Relaxed point defects in Ba2Y2O5 (C2/m)

Each is one defect in a periodic cell, named by the atoms that it adds and removes. Nearby atoms may have rearranged, and its site needn't be the most stable one. Unless it was free, the lattice is the bulk crystal's, which may come from another functional.

Mo in place of one Y atom (Ba16MoO40Y15, atomic moments summing to 2.7 μB), loosely relaxed in r2SCAN:
72
Lattice="3.9297 -8.5982 -5.8923 -3.9297 -8.5982 5.8923 -12.3456 0 0.0025" pbc="T T T"
Ba -3.939 -8.598 -5.752
O -8.338 -8.599 -5.719
O -4.719 -10.749 -4.265
O 1.559 -8.597 -4.275
O -4.719 -6.44 -4.265
O -8.166 -10.73 -3.56
O -1.792 -8.6 -3.643
O -8.165 -6.469 -3.561
Y -2.465 -10.751 -3.459
Mo -8.646 -8.599 -3.498
Y -2.465 -6.447 -3.459
Y 0.231 -12.934 -2.425
Y -5.982 -10.74 -2.445
O -6.684 -8.598 -2.402
Y 0.302 -8.599 -2.45
Y -5.981 -6.458 -2.445
Y 0.231 -4.265 -2.426
O -6.604 -12.892 -2.291
O -0.386 -10.754 -2.285
O -0.386 -6.443 -2.287
O -6.605 -4.305 -2.29
O -9.798 -8.601 -1.688
O -9.888 -12.969 -1.605
O -3.697 -10.743 -1.626
O -3.697 -6.464 -1.626
O -9.888 -4.235 -1.604
Ba -4.471 -12.889 -0.15
Ba -10.619 -10.767 -0.168
Ba -4.471 -8.6 -0.154
Ba -10.62 -6.434 -0.169
Ba -10.68 -15.079 -0.066
O -6.186 -10.73 -0.065
O -6.185 -6.468 -0.064
Ba -4.472 -4.311 -0.149
Ba -10.681 -2.121 -0.065
O -6.175 -15.041 0.002
O -12.34 -12.889 0.018
O -12.288 -8.599 -0.031
Ba -7.862 -8.597 0.031
O -12.34 -4.309 0.018
O -6.175 -2.158 0.002
Ba -7.86 -12.903 0.13
Ba -1.662 -10.74 0.103
Ba -1.662 -6.456 0.102
Ba -7.861 -4.293 0.13
Ba -1.681 -15.065 0.228
Ba -1.682 -2.132 0.228
O -2.487 -12.841 1.621
O -8.632 -10.738 1.616
O -2.469 -8.595 1.596
O -8.633 -6.453 1.616
O -2.488 -4.351 1.621
O -11.905 -10.733 2.237
O -5.724 -8.6 2.232
O -11.906 -6.467 2.236
O -5.755 -12.876 2.256
O -5.755 -4.324 2.257
Y -12.56 -8.599 2.435
Y -12.607 -4.322 2.449
Y -12.606 -12.875 2.451
Y -6.42 -10.726 2.451
Y -6.421 -6.473 2.452
Y -9.868 -10.749 3.444
Y -3.667 -8.6 3.431
Y -9.869 -6.45 3.444
O -10.518 -8.6 3.65
O -4.358 -10.715 3.683
O -4.358 -6.482 3.682
O -7.634 -10.737 4.281
O -13.811 -8.604 4.264
O -7.635 -6.47 4.281
Ba -8.4 -8.6 5.754

Mo in place of one Y atom (Ba32MoO80Y31, charge +2, atomic moments summing to 0.9 μB), loosely relaxed in r2SCAN:
144
Lattice="-7.8594 0 11.7846 -12.3456 8.5982 0.0025 -12.3456 -8.5982 0.0025" pbc="T T T"
O -12.354 0 0.005
O -12.324 -4.346 0.061
Ba -7.868 -4.311 0.132
Ba -20.224 0 0.132
Ba -7.884 0 0.135
O -12.324 4.346 0.061
Ba -7.868 4.311 0.131
Ba -14.055 -6.46 0.242
Ba -14.042 -2.148 0.15
Ba -14.042 2.149 0.15
Ba -14.055 6.46 0.242
O -24.549 0 0.628
O -14.82 -4.302 1.622
O -8.649 -2.161 1.611
O -21.026 -2.13 1.642
O -14.825 0 1.62
O -2.388 0 1.641
O -21.025 2.13 1.642
O -8.649 2.161 1.611
O -14.82 4.301 1.622
O -18.103 -4.289 2.254
O -11.947 -2.16 2.27
O -18.118 0 2.257
O -5.732 0 2.266
O -11.947 2.161 2.27
O -18.103 4.289 2.254
O -12.083 -6.587 2.391
Y -6.41 -2.165 2.412
Y -18.762 -2.142 2.44
Y -12.588 0 2.441
Y -18.762 2.142 2.44
Y -6.41 2.166 2.413
O -12.084 6.588 2.391
Y -12.599 -4.288 2.456
Mo -24.803 0 2.52
Y -12.599 4.288 2.456
Y -16.056 -4.276 3.448
Y -9.881 -2.164 3.435
Y -3.734 0 3.399
Y -9.881 2.164 3.435
Y -16.056 4.276 3.448
Y -22.204 -2.167 3.499
O -23.058 0 3.496
Y -16.049 0 3.458
Y -22.204 2.167 3.499
O -16.67 -6.443 3.595
O -10.542 -4.339 3.588
O -16.72 -2.141 3.648
O -10.505 0 3.606
O -16.72 2.141 3.648
O -10.542 4.339 3.588
O -16.67 6.443 3.595
O -25.915 0.001 4.009
O -13.809 -4.273 4.28
O -7.628 -2.175 4.255
O -20.003 -2.132 4.28
O -13.81 0 4.277
O -20.003 2.132 4.28
O -7.628 2.176 4.255
O -13.809 4.274 4.28
Ba -8.415 0 5.648
Ba -14.569 -6.402 5.738
Ba -14.569 6.402 5.738
Ba -20.749 -4.314 5.772
Ba -14.582 -2.135 5.77
O -28.462 0 5.794
Ba -20.726 0 5.812
Ba -14.582 2.135 5.77
Ba -20.749 4.315 5.772
O -16.265 -4.312 5.892
O -10.111 -2.169 5.857
O -22.459 -2.112 5.869
O -16.293 0 5.903
O -22.459 2.112 5.869
O -10.111 2.17 5.857
O -16.265 4.313 5.892
Ba -17.935 -6.438 5.972
Ba -11.786 -4.283 6.032
Ba -17.964 -2.162 6.04
Ba -11.781 0 6.01
Ba -17.964 2.163 6.04
Ba -11.786 4.283 6.032
Ba -17.936 6.438 5.972
Ba -24.142 0 6.084
O -6.348 0 7.395
O -18.757 -4.348 7.522
O -24.916 -2.141 7.508
O -12.558 -2.146 7.53
O -18.767 0 7.518
O -24.916 2.141 7.508
O -12.557 2.146 7.531
O -18.757 4.348 7.522
O -15.847 -6.459 8.114
O -9.638 0 8.068
O -15.847 6.46 8.114
O -22.016 -4.329 8.167
O -15.868 -2.156 8.159
O -22.045 0 8.164
O -15.868 2.156 8.159
O -22.016 4.33 8.167
Y -16.513 -4.31 8.336
Y -22.67 -2.164 8.349
Y -28.822 0 8.319
Y -16.518 0 8.337
Y -22.67 2.164 8.349
Y -16.513 4.31 8.336
Y -10.344 -2.13 8.352
Y -10.344 2.13 8.352
Y -7.574 0 9.147
Y -26.145 -2.15 9.348
Y -26.145 2.15 9.348
Y -19.973 -4.33 9.368
Y -13.81 -2.149 9.352
Y -19.974 0 9.37
Y -13.81 2.149 9.352
Y -19.973 4.33 9.367
O -14.458 -4.307 9.524
O -20.62 -2.17 9.543
O -26.827 0 9.527
O -14.459 0 9.534
O -20.62 2.171 9.543
O -14.458 4.307 9.524
O -20.603 -6.523 9.616
O -20.604 6.523 9.616
O -30.174 0 10.134
O -17.744 -4.342 10.175
O -23.908 -2.15 10.162
O -11.546 -2.128 10.188
O -17.746 0 10.17
O -11.546 2.129 10.189
O -23.908 2.15 10.162
O -17.744 4.343 10.175
Ba -24.69 -4.294 11.644
Ba -12.352 0 11.631
Ba -24.691 4.294 11.644
Ba -18.529 -6.446 11.692
Ba -18.519 -2.16 11.655
Ba -24.695 0 11.666
Ba -18.519 2.16 11.655
Ba -18.529 6.446 11.691
O -14.037 -2.152 11.782
O -26.399 -2.138 11.785
O -26.399 2.138 11.785
O -14.037 2.152 11.782

Mo in place of one Y atom (Ba16MoO40Y15, charge +3), loosely relaxed in HSE06:
72
Lattice="3.9297 -8.5982 -5.8923 -3.9297 -8.5982 5.8923 -12.3456 0 0.0025" pbc="T T T"
Ba -3.944 -8.599 -5.756
O -8.329 -8.601 -5.284
O -4.736 -10.741 -4.284
O -4.737 -6.456 -4.286
O 1.783 -8.6 -4.144
O -1.748 -8.599 -3.64
Y -2.462 -10.766 -3.487
O -8.248 -10.473 -3.481
O -8.247 -6.728 -3.48
Y -2.461 -6.431 -3.488
Mo -8.617 -8.601 -3.428
Y 0.231 -12.946 -2.46
O -6.829 -8.6 -2.477
Y 0.232 -4.253 -2.46
Y -5.904 -10.756 -2.422
Y 0.211 -8.598 -2.439
Y -5.904 -6.442 -2.423
O -6.642 -12.844 -2.35
O -0.374 -10.773 -2.295
O -0.375 -6.425 -2.295
O -6.639 -4.354 -2.35
O -9.629 -8.603 -1.873
O -3.71 -10.747 -1.659
O -3.71 -6.456 -1.66
O -9.896 -12.961 -1.609
O -9.896 -4.237 -1.61
Ba -4.452 -8.599 -0.191
Ba -10.667 -15.056 -0.11
Ba -4.492 -12.883 -0.138
Ba -10.652 -10.818 -0.129
O -6.187 -10.702 -0.103
O -12.204 -8.599 -0.14
O -6.185 -6.497 -0.103
Ba -10.651 -6.38 -0.134
Ba -4.492 -4.316 -0.139
Ba -10.665 -2.142 -0.113
O -6.175 -15.031 -0.007
O -6.174 -2.165 -0.007
O -12.317 -12.954 0.103
Ba -7.847 -12.885 0.132
Ba -1.658 -10.755 0.07
Ba -7.852 -8.596 0.131
Ba -1.659 -6.44 0.069
Ba -7.847 -4.313 0.127
O -12.316 -4.244 0.103
Ba -1.711 -15.007 0.208
Ba -1.71 -2.192 0.201
O -2.43 -8.597 1.507
O -2.49 -12.839 1.607
O -8.636 -10.732 1.628
O -8.637 -6.459 1.628
O -2.491 -4.356 1.608
O -5.722 -8.601 2.176
O -5.741 -12.855 2.259
O -11.951 -10.74 2.25
O -11.95 -6.461 2.25
O -5.743 -4.344 2.26
Y -12.614 -12.841 2.461
Y -6.43 -10.727 2.47
Y -12.574 -8.601 2.454
Y -6.429 -6.474 2.466
Y -12.615 -4.361 2.459
Y -3.658 -8.6 3.262
Y -9.873 -10.754 3.45
Y -9.869 -6.445 3.451
O -10.533 -8.598 3.644
O -4.341 -10.674 3.726
O -4.343 -6.524 3.727
O -13.909 -8.598 4.245
O -7.627 -10.727 4.296
O -7.623 -6.472 4.295
Ba -8.419 -8.599 5.727

Mo in place of one Y atom (Ba16MoO40Y15, charge +2, atomic moments summing to 0.9 μB), loosely relaxed in HSE06:
72
Lattice="3.9297 -8.5982 -5.8923 -3.9297 -8.5982 5.8923 -12.3456 0 0.0025" pbc="T T T"
Ba -3.957 -8.599 -5.749
O -8.283 -8.6 -5.25
O -4.736 -10.76 -4.278
O 1.526 -8.6 -4.253
O -4.737 -6.436 -4.278
O -1.815 -8.6 -3.616
Y -2.474 -10.778 -3.479
O -8.166 -10.617 -3.506
O -8.162 -6.581 -3.507
Y -2.474 -6.422 -3.478
Mo -8.51 -8.601 -3.384
O -6.764 -8.601 -2.469
Y 0.19 -8.6 -2.498
Y 0.225 -12.949 -2.441
Y -5.946 -10.793 -2.434
Y -5.947 -6.407 -2.435
Y 0.225 -4.25 -2.441
O -6.621 -12.892 -2.321
O -0.395 -10.78 -2.297
O -0.395 -6.42 -2.298
O -6.621 -4.307 -2.32
O -9.603 -8.599 -1.915
O -9.888 -12.957 -1.608
O -3.706 -10.767 -1.649
O -3.706 -6.437 -1.649
O -9.889 -4.245 -1.608
Ba -4.459 -8.6 -0.223
Ba -10.681 -15.048 -0.098
Ba -4.485 -12.893 -0.132
Ba -10.646 -10.8 -0.142
O -6.202 -10.705 -0.12
O -12.187 -8.601 -0.125
O -6.202 -6.496 -0.117
Ba -10.647 -6.401 -0.142
Ba -4.486 -4.308 -0.133
Ba -10.681 -2.154 -0.096
O -6.188 -15.031 0.002
O -6.188 -2.168 0.001
O -12.314 -12.918 0.066
Ba -7.845 -12.88 0.128
Ba -1.652 -10.765 0.076
Ba -7.845 -8.6 0.147
Ba -1.652 -6.435 0.075
O -12.315 -4.282 0.066
Ba -7.846 -4.319 0.129
Ba -1.704 -15.058 0.275
Ba -1.703 -2.142 0.274
O -2.439 -8.6 1.494
O -2.49 -12.844 1.621
O -8.633 -10.722 1.637
O -8.633 -6.475 1.636
O -2.49 -4.355 1.621
O -11.934 -10.737 2.238
O -5.728 -8.601 2.166
O -11.936 -6.464 2.237
O -5.749 -12.846 2.265
O -5.749 -4.354 2.264
Y -12.564 -8.6 2.442
Y -12.604 -12.868 2.458
Y -6.427 -10.725 2.495
Y -6.426 -6.476 2.495
Y -12.604 -4.333 2.457
Y -3.654 -8.6 3.254
Y -9.878 -10.741 3.455
Y -9.878 -6.459 3.455
O -4.346 -10.665 3.733
O -10.562 -8.6 3.651
O -4.347 -6.534 3.732
O -13.91 -8.602 4.235
O -7.627 -10.731 4.306
O -7.628 -6.473 4.306
Ba -8.435 -8.601 5.753

Mo in place of one Y atom (Ba16MoO40Y15, charge +1, atomic moments summing to 1.9 μB), relaxed in HSE06:
72
Lattice="3.9297 -8.5982 -5.8923 -3.9297 -8.5982 5.8923 -12.3456 0 0.0025" pbc="T T T"
Ba -3.968 -8.599 -5.747
O -8.307 -8.599 -5.331
O 1.358 -8.598 -4.359
O -4.733 -10.768 -4.274
O -4.733 -6.426 -4.274
O -1.845 -8.599 -3.606
Y -2.475 -10.77 -3.468
O -8.104 -10.727 -3.496
O -8.104 -6.472 -3.497
Y -2.475 -6.428 -3.468
Mo -8.437 -8.6 -3.386
O -6.715 -8.599 -2.47
Y 0.233 -8.599 -2.511
Y 0.228 -12.948 -2.432
Y -5.96 -10.816 -2.44
Y -5.96 -6.382 -2.44
Y 0.228 -4.249 -2.432
O -6.596 -12.923 -2.296
O -0.39 -10.776 -2.299
O -0.39 -6.421 -2.299
O -6.595 -4.276 -2.295
O -9.699 -8.6 -1.879
O -9.885 -12.97 -1.606
O -3.696 -10.78 -1.636
O -3.696 -6.422 -1.636
O -9.885 -4.231 -1.606
Ba -10.632 -10.775 -0.173
Ba -4.462 -8.6 -0.229
Ba -10.633 -6.423 -0.173
Ba -10.693 -15.047 -0.082
Ba -4.473 -12.905 -0.132
O -6.202 -10.709 -0.117
O -12.218 -8.599 -0.076
O -6.202 -6.49 -0.116
Ba -4.474 -4.294 -0.132
Ba -10.693 -2.152 -0.082
O -6.194 -15.029 0.007
O -12.322 -12.9 0.035
O -12.322 -4.298 0.035
O -6.194 -2.169 0.008
Ba -7.848 -12.887 0.124
Ba -1.643 -10.761 0.078
Ba -7.857 -8.599 0.119
Ba -1.643 -6.437 0.077
Ba -7.848 -4.311 0.125
Ba -1.694 -15.087 0.289
Ba -1.695 -2.11 0.288
O -2.456 -8.598 1.505
O -2.484 -12.845 1.626
O -8.628 -10.711 1.628
O -8.628 -6.484 1.628
O -2.484 -4.351 1.626
O -11.914 -10.73 2.228
O -5.722 -8.6 2.17
O -11.914 -6.469 2.228
O -5.747 -12.847 2.261
O -5.748 -4.352 2.262
Y -12.556 -8.599 2.426
Y -12.598 -12.867 2.457
Y -6.422 -10.723 2.489
Y -6.421 -6.476 2.489
Y -12.599 -4.332 2.456
Y -3.648 -8.599 3.281
Y -9.876 -10.735 3.444
Y -9.876 -6.463 3.444
O -10.568 -8.599 3.649
O -4.349 -10.669 3.721
O -4.349 -6.529 3.721
O -13.894 -8.6 4.232
O -7.625 -10.735 4.297
O -7.624 -6.466 4.297
Ba -8.471 -8.599 5.743

Mo in place of one Y atom (Ba16MoO40Y15, atomic moments summing to 2.8 μB), relaxed in HSE06:
72
Lattice="3.9297 -8.5982 -5.8923 -3.9297 -8.5982 5.8923 -12.3456 0 0.0025" pbc="T T T"
Ba -3.934 -8.599 -5.76
O -8.328 -8.599 -5.725
O -4.724 -10.752 -4.265
O 1.557 -8.599 -4.269
O -4.724 -6.442 -4.265
O -8.163 -10.73 -3.563
O -1.799 -8.599 -3.642
O -8.162 -6.47 -3.564
Y -2.467 -10.752 -3.457
Mo -8.648 -8.6 -3.492
Y -2.467 -6.447 -3.457
Y 0.292 -8.599 -2.453
Y 0.23 -12.934 -2.429
Y -5.981 -10.739 -2.447
O -6.678 -8.599 -2.402
Y -5.98 -6.458 -2.446
Y 0.231 -4.264 -2.429
O -6.605 -12.893 -2.291
O -0.386 -10.756 -2.286
O -0.386 -6.442 -2.286
O -6.605 -4.305 -2.291
O -9.799 -8.6 -1.69
O -9.886 -12.961 -1.605
O -3.692 -10.741 -1.625
O -3.692 -6.461 -1.625
O -9.886 -4.24 -1.605
Ba -10.631 -10.766 -0.156
Ba -10.631 -6.433 -0.156
Ba -10.687 -15.077 -0.067
Ba -4.478 -12.89 -0.142
O -6.186 -10.73 -0.067
Ba -4.472 -8.6 -0.147
O -6.185 -6.468 -0.065
Ba -4.479 -4.309 -0.142
Ba -10.687 -2.121 -0.067
O -6.177 -15.042 0.001
O -12.341 -12.893 0.017
O -12.293 -8.599 -0.037
Ba -7.855 -8.599 0.029
O -12.341 -4.305 0.018
O -6.177 -2.157 0.002
Ba -7.852 -12.907 0.126
Ba -1.653 -10.745 0.102
Ba -1.653 -6.453 0.102
Ba -7.853 -4.291 0.126
Ba -1.668 -15.07 0.221
Ba -1.668 -2.127 0.22
O -2.49 -12.848 1.622
O -8.632 -10.742 1.617
O -2.468 -8.598 1.595
O -8.632 -6.453 1.618
O -2.489 -4.347 1.622
O -11.909 -10.734 2.242
O -5.728 -8.6 2.233
O -11.909 -6.465 2.242
O -5.757 -12.875 2.259
O -5.757 -4.324 2.259
Y -12.56 -8.6 2.436
Y -12.606 -12.881 2.452
Y -6.42 -10.727 2.457
Y -6.42 -6.472 2.457
Y -12.607 -4.319 2.453
Y -9.868 -10.748 3.44
Y -3.665 -8.599 3.425
Y -9.868 -6.449 3.441
O -10.517 -8.599 3.646
O -4.354 -10.714 3.678
O -4.354 -6.484 3.678
O -7.631 -10.733 4.282
O -13.807 -8.601 4.258
O -7.631 -6.469 4.282
Ba -8.414 -8.599 5.759

Mo in place of one Y atom (Ba16MoO40Y15, charge -1), loosely relaxed in HSE06:
72
Lattice="3.9297 -8.5982 -5.8923 -3.9297 -8.5982 5.8923 -12.3456 0 0.0025" pbc="T T T"
Ba -3.934 -8.602 -5.738
O 1.108 -8.604 -4.373
O -4.717 -10.79 -4.259
O -4.717 -6.414 -4.258
O -1.927 -8.604 -3.59
O -7.993 -10.57 -3.518
O -7.994 -6.638 -3.518
Y -2.513 -10.78 -3.437
Y -2.513 -6.428 -3.436
Mo -8.419 -8.604 -2.85
Y 0.113 -8.604 -2.49
Y 0.24 -12.923 -2.423
Y -5.93 -10.762 -2.391
Y -5.93 -6.443 -2.39
Y 0.241 -4.285 -2.423
O -6.628 -12.904 -2.28
O -6.312 -8.602 -2.325
O -6.628 -4.302 -2.279
O -0.449 -10.773 -2.227
O -0.45 -6.433 -2.227
O -9.894 -8.602 -1.697
O -9.875 -12.926 -1.616
O -3.682 -10.808 -1.589
O -3.682 -6.4 -1.59
O -9.876 -4.284 -1.616
Ba -4.459 -8.603 -0.16
Ba -10.68 -15.107 -0.107
Ba -4.442 -12.967 -0.113
Ba -10.649 -10.756 -0.142
Ba -10.651 -6.451 -0.141
Ba -4.445 -4.242 -0.11
Ba -10.682 -2.101 -0.105
O -6.212 -15.043 -0.029
O -6.136 -10.779 0.015
O -12.284 -8.604 -0.022
O -6.136 -6.427 0.016
O -6.212 -2.165 -0.026
O -12.29 -12.946 0.084
Ba -7.856 -12.893 0.129
Ba -7.807 -8.604 0.147
O -12.292 -4.261 0.086
Ba -7.857 -4.315 0.13
Ba -1.665 -10.788 0.152
Ba -1.668 -6.42 0.154
Ba -1.614 -15.265 0.316
Ba -1.614 -1.943 0.314
O -2.463 -12.935 1.645
O -8.668 -10.78 1.615
O -2.409 -8.604 1.556
O -8.669 -6.427 1.616
O -2.464 -4.271 1.645
O -5.743 -8.605 2.222
O -5.756 -12.914 2.252
O -11.946 -10.778 2.25
O -11.946 -6.432 2.251
O -5.756 -4.294 2.255
Y -12.569 -12.934 2.444
Y -12.566 -8.604 2.431
Y -12.569 -4.277 2.445
Y -6.386 -10.766 2.461
Y -6.387 -6.443 2.462
Y -9.883 -10.766 3.435
Y -3.713 -8.603 3.376
Y -9.884 -6.441 3.437
O -4.342 -10.776 3.574
O -10.531 -8.604 3.588
O -4.342 -6.432 3.574
O -7.624 -10.745 4.278
O -13.74 -8.607 4.268
O -7.624 -6.468 4.279
O -3.962 -8.604 5.533
Ba -8.51 -8.605 5.674

Mn in place of one Y atom (Ba16MnO40Y15, charge +4, atomic moments summing to 3.7 μB), loosely relaxed in r2SCAN:
72
Lattice="3.9297 -8.5982 -5.8923 -3.9297 -8.5982 5.8923 -12.3456 0 0.0025" pbc="T T T"
Ba -4.023 -8.593 -5.709
O -8.297 -8.601 -5.071
O 1.054 -8.599 -4.399
O -4.657 -10.82 -4.306
O -4.661 -6.366 -4.307
O -1.971 -8.598 -3.569
O -7.972 -10.573 -3.451
O -7.971 -6.615 -3.458
Y -2.482 -10.823 -3.441
Y -2.484 -6.373 -3.443
Mn -8.098 -8.605 -3.341
Y -5.879 -10.861 -2.451
O -6.522 -8.599 -2.526
Y 0.033 -8.598 -2.547
Y -5.884 -6.337 -2.454
Y 0.207 -12.975 -2.443
Y 0.211 -4.225 -2.443
O -6.605 -12.928 -2.323
O -0.432 -10.814 -2.287
O -0.432 -6.382 -2.289
O -6.604 -4.267 -2.319
O -9.367 -8.598 -2.218
O -9.92 -12.95 -1.609
O -3.71 -10.83 -1.627
O -3.713 -6.377 -1.63
O -9.916 -4.256 -1.611
Ba -4.438 -8.6 -0.27
Ba -10.641 -10.75 -0.203
O -6.202 -10.698 -0.165
O -12.146 -8.599 -0.158
O -6.203 -6.503 -0.167
Ba -10.642 -6.445 -0.199
Ba -10.677 -15.048 -0.114
Ba -4.451 -12.922 -0.116
Ba -4.452 -4.283 -0.117
Ba -10.676 -2.154 -0.114
O -6.253 -15.007 -0.003
O -6.253 -2.191 0
O -12.275 -12.917 0.091
Ba -7.86 -12.813 0.113
Ba -1.66 -10.77 0.102
Ba -7.855 -8.597 0.076
Ba -1.661 -6.426 0.101
Ba -7.862 -4.388 0.118
O -12.273 -4.28 0.103
Ba -1.722 -15.175 0.438
Ba -1.725 -2.026 0.428
O -2.439 -8.597 1.475
O -2.448 -12.866 1.634
O -8.61 -10.669 1.609
O -8.61 -6.526 1.612
O -2.452 -4.325 1.636
O -5.743 -8.601 2.128
O -5.748 -12.807 2.25
O -11.949 -10.746 2.208
O -11.953 -6.454 2.213
O -5.75 -4.393 2.252
Y -12.59 -8.6 2.448
Y -12.58 -12.878 2.466
Y -6.441 -10.705 2.546
Y -6.44 -6.496 2.549
Y -12.583 -4.321 2.461
Y -3.673 -8.6 3.231
Y -9.902 -10.729 3.392
Y -9.903 -6.469 3.394
O -10.633 -8.599 3.649
O -4.381 -10.641 3.794
O -4.382 -6.559 3.796
O -13.952 -8.602 4.248
O -7.7 -10.737 4.327
O -7.699 -6.467 4.327
Ba -8.563 -8.597 5.682

Mn in place of one Y atom (Ba16MnO40Y15, charge +2, atomic moments summing to 1.9 μB), loosely relaxed in r2SCAN:
72
Lattice="3.9297 -8.5982 -5.8923 -3.9297 -8.5982 5.8923 -12.3456 0 0.0025" pbc="T T T"
Ba -4.02 -8.598 -5.712
O -8.311 -8.599 -5.075
O 1.051 -8.597 -4.401
O -4.723 -10.804 -4.291
O -4.724 -6.387 -4.291
O -1.969 -8.6 -3.579
Y -2.507 -10.816 -3.49
O -7.997 -10.578 -3.453
O -7.999 -6.623 -3.451
Y -2.508 -6.382 -3.49
Mn -8.128 -8.599 -3.341
O -6.563 -8.599 -2.512
Y 0.032 -8.599 -2.547
Y 0.201 -12.964 -2.432
Y -5.903 -10.855 -2.431
Y -5.902 -6.343 -2.431
Y 0.2 -4.234 -2.432
O -6.623 -12.924 -2.327
O -0.441 -10.805 -2.291
O -0.441 -6.393 -2.291
O -6.624 -4.274 -2.326
O -9.395 -8.601 -2.212
O -9.899 -12.945 -1.618
O -3.695 -10.829 -1.639
O -3.695 -6.377 -1.639
O -9.9 -4.259 -1.618
Ba -4.455 -8.6 -0.286
Ba -10.657 -10.786 -0.174
Ba -10.658 -6.414 -0.175
Ba -10.681 -15.027 -0.111
Ba -4.47 -12.942 -0.137
O -6.217 -10.691 -0.14
O -12.137 -8.6 -0.142
O -6.216 -6.508 -0.139
Ba -4.47 -4.259 -0.138
Ba -10.681 -2.173 -0.111
O -6.236 -15.004 -0.022
O -6.236 -2.195 -0.022
O -12.3 -12.922 0.095
Ba -7.859 -12.845 0.118
Ba -1.674 -10.797 0.086
Ba -7.873 -8.598 0.088
Ba -1.674 -6.398 0.085
Ba -7.86 -4.352 0.119
O -12.3 -4.276 0.094
Ba -1.732 -15.156 0.393
Ba -1.733 -2.04 0.392
O -2.439 -8.596 1.459
O -2.493 -12.88 1.634
O -8.652 -10.675 1.627
O -8.652 -6.515 1.626
O -2.493 -4.312 1.634
O -5.725 -8.6 2.127
O -5.748 -12.816 2.25
O -11.966 -10.748 2.223
O -11.966 -6.452 2.222
O -5.747 -4.384 2.249
Y -12.591 -8.599 2.438
Y -12.592 -12.886 2.453
Y -6.443 -10.705 2.501
Y -6.443 -6.493 2.501
Y -12.591 -4.311 2.452
Y -3.664 -8.599 3.221
Y -9.911 -10.733 3.445
Y -9.911 -6.466 3.444
O -10.647 -8.599 3.638
O -4.366 -10.64 3.772
O -4.364 -6.556 3.77
O -13.956 -8.602 4.24
O -7.633 -10.734 4.309
O -7.633 -6.472 4.308
Ba -8.573 -8.6 5.666

Mn in place of one Y atom (Ba16MnO40Y15, atomic moments summing to 3.8 μB), loosely relaxed in r2SCAN:
72
Lattice="3.9297 -8.5982 -5.8923 -3.9297 -8.5982 5.8923 -12.3456 0 0.0025" pbc="T T T"
Ba -3.978 -8.598 -5.726
O -8.36 -8.599 -5.435
O 1.282 -8.597 -4.41
O -4.71 -10.775 -4.276
O -4.711 -6.417 -4.276
O -1.849 -8.599 -3.621
Y -2.461 -10.771 -3.46
O -8.15 -10.577 -3.489
Mn -8.679 -8.599 -3.522
O -8.149 -6.622 -3.488
Y -2.462 -6.426 -3.459
Y 0.256 -8.599 -2.511
Y 0.235 -12.95 -2.428
Y -5.918 -10.73 -2.428
Y -5.917 -6.469 -2.427
Y 0.234 -4.25 -2.427
O -6.624 -12.889 -2.31
O -0.386 -10.771 -2.275
O -0.387 -6.427 -2.276
O -6.624 -4.309 -2.309
O -6.259 -8.599 -2.175
O -9.74 -8.602 -1.89
O -9.891 -12.958 -1.616
O -3.678 -10.804 -1.624
O -3.679 -6.403 -1.623
O -9.892 -4.246 -1.616
Ba -10.62 -10.754 -0.189
Ba -4.436 -8.601 -0.192
Ba -10.622 -6.445 -0.191
Ba -4.478 -12.913 -0.136
Ba -4.478 -4.288 -0.136
Ba -10.706 -15.085 -0.037
O -6.204 -15.025 -0.011
O -6.169 -10.77 -0.011
O -12.224 -8.6 -0.039
Ba -7.834 -8.598 -0.043
O -6.168 -6.429 -0.01
O -6.204 -2.174 -0.011
Ba -10.705 -2.114 -0.036
O -12.317 -12.926 0.059
Ba -7.874 -12.898 0.121
Ba -1.645 -10.764 0.112
Ba -1.645 -6.431 0.11
O -12.316 -4.272 0.06
Ba -7.874 -4.299 0.121
Ba -1.73 -15.09 0.23
Ba -1.731 -2.107 0.229
O -2.484 -12.866 1.623
O -8.649 -10.704 1.589
O -2.415 -8.594 1.569
O -8.65 -6.486 1.588
O -2.483 -4.325 1.622
O -11.937 -10.755 2.231
O -5.708 -8.6 2.201
O -11.936 -6.445 2.231
O -5.737 -12.863 2.272
O -5.737 -4.336 2.273
Y -6.427 -10.721 2.423
Y -12.563 -8.599 2.44
Y -6.427 -6.477 2.423
Y -12.589 -12.924 2.451
Y -12.588 -4.275 2.45
Y -3.648 -8.599 3.331
Y -9.886 -10.757 3.42
Y -9.885 -6.442 3.42
O -10.57 -8.599 3.636
O -4.338 -10.684 3.712
O -4.338 -6.513 3.712
O -7.649 -10.743 4.254
O -13.871 -8.603 4.275
O -7.649 -6.462 4.254
Ba -8.499 -8.6 5.696
